Relaxed crystal structures

CsNaCd3O4 (Cm), relaxed in HSE06:
{"group": "Cm", "cell": {"a": 12.996, "b": 3.768, "c": 9.165, "beta": 135.01}, "sites": [["Cs", "2a", 0, 0, 0], ["Na", "2a", 0.1863, 0, 0.5568], ["Cd", "2a", 0.3849, 0, 0.2036], ["Cd", "2a", 0.6383, 0, 0.8188], ["Cd", "2a", 0.8121, 0, 0.4481], ["O", "2a", 0.2388, 0, 0.8543], ["O", "2a", 0.4074, 0, 0.626], ["O", "2a", 0.6066, 0, 0.365], ["O", "2a", 0.7812, 0, 0.1789]]}

CdO2 (Pa-3), relaxed in HSE06:
{"group": "Pa-3", "cell": {"a": 5.318}, "sites": [["Cd", "4a", 0, 0, 0], ["O", "8c", 0.4208, 0.4208, 0.4208]]}

CsNaO (P4/nmm), relaxed in HSE06:
{"group": "P4/nmm", "origin": 2, "cell": {"a": 3.909, "c": 8.789}, "sites": [["Na", "2a", 0.75, 0.25, 0], ["Cs", "2c", 0.25, 0.25, 0.6968], ["O", "2c", 0.25, 0.25, 0.1508]]}

Cs2CdO2 (I4/mmm), relaxed in HSE06:
{"group": "I4/mmm", "cell": {"a": 4.442, "c": 14.674}, "sites": [["Cd", "2a", 0, 0, 0], ["Cs", "4e", 0, 0, 0.3326], ["O", "4e", 0, 0, 0.1328]]}

Cs2O (R-3m), relaxed in HSE06:
{"group": "R-3m", "cell": {"a": 4.219, "c": 21.735}, "sites": [["O", "3a", 0, 0, 0], ["Cs", "6c", 0, 0, 0.265]]}

CsNaCdO2 (I-4m2), relaxed in r2SCAN:
{"group": "I-4m2", "cell": {"a": 3.976, "c": 12.359}, "sites": [["Cs", "2a", 0, 0, 0], ["Cd", "2c", 0, 0.5, 0.25], ["Na", "2d", 0, 0.5, 0.75], ["O", "4e", 0, 0, 0.3347]]}

Na2O2 (P-62m), relaxed in HSE06:
{"group": "P-62m", "cell": {"a": 6.184, "c": 4.456}, "sites": [["Na", "3f", 0.2987, 0, 0], ["Na", "3g", 0.6329, 0, 0.5], ["O", "2e", 0, 0, 0.3328], ["O", "4h", "1/3", "2/3", 0.1689]]}

Cs2CdO2 (Ibam), relaxed in HSE06:
{"group": "Ibam", "cell": {"a": 6.979, "b": 11.256, "c": 6.192}, "sites": [["Cd", "4a", 0, 0, 0.25], ["Cs", "8j", 0.137, 0.3454, 0], ["O", "8j", 0.1773, 0.0918, 0]]}
